Y9Al3S2O (P-3m1)

This crystal was modelled from Y3AlO (Pm-3m; itself a constructed crystal) by replacing 66.7% of the O by S in an ordered pattern.

How was it computed?
Structure relaxed by r2SCAN in our DFT code. Relaxed separately: the hybrid HSE06 (our DFT code) and PBEsol (our DFT code).

Computing times, on virtual CPUs of a shared AMD EPYC server
Method | k-points | One run
r2SCAN (our DFT code) | 5×5×4 | 65 s on 1 CPU
r2SCAN (VASP) | 5×5×4 | not given
PBEsol (our DFT code) | 5×5×4 | 42 s on 1 CPU
r2SCAN (our DFT code, second run) | 5×5×4 | 46 s on 1 CPU
HSE06 (our DFT code) | 5×5×4 | 62 s on 6 CPUs
One run is the wall time to compute the 15-atom cell from scratch, at fixed geometry with those k-points, plus any analysis of its bands, orbitals and charges, which differs between methods.

A machine-learned potential finds that this structure, once disturbed, distorts and gains at least 34 meV per atom. The formation energy's elemental references include the S8 molecule. HSE06 tends to make a metal's bands too wide and its moments too large, so a GGA is often nearer to measurement. The density of states is a broadened average over interpolated bands, and can be 20% or more from the value at the Fermi level itself.

Where are the atoms?
The crystal is trigonal (P-3m1). Its primitive cell in fractional coordinates:
a, b, c = 7.06, 7.06, 8.623 Å; α, β, γ = 90°, 90°, 60°
S 0.3333 0.3333 0.82
S 0.6667 0.6667 0.18
O 0 0 0.5
Al 0 0 0
Al 0.3333 0.3333 0.3365
Al 0.6667 0.6667 0.6635
Y 0 0.5 0
Y 0.3166 0.8417 0.3423
Y 0.6834 0.1583 0.6577
Y 0.5 0 0
Y 0.8417 0.3166 0.3423
Y 0.1583 0.6834 0.6577
Y 0.1583 0.1583 0.6577
Y 0.5 0.5 0
Y 0.8417 0.8417 0.3423

What does the calculation predict?
Formation energy (eV/atom): r2SCAN gives −1.104, HSE06 gives −1.070, PBEsol gives −1.043
Volume per atom (Å³): r2SCAN gives 24.81, HSE06 gives 24.65, PBEsol gives 24.07
Bulk modulus (GPa): PBEsol gives 78
Density of states within 0.4 eV of E_F (states/eV per atom): r2SCAN gives 0.61, HSE06 gives 0.53, PBEsol gives 0.59

It has no band gap in r2SCAN, and the states at the Fermi level are mainly Y d. It has none in HSE06 either.

What is known of its stability?
At 0 K, PBEsol finds no imaginary vibration at the zone centre, though the machine-learned potential SevenNet-0 finds it unstable, with imaginary vibration at the zone centre (down to 26i cm⁻¹).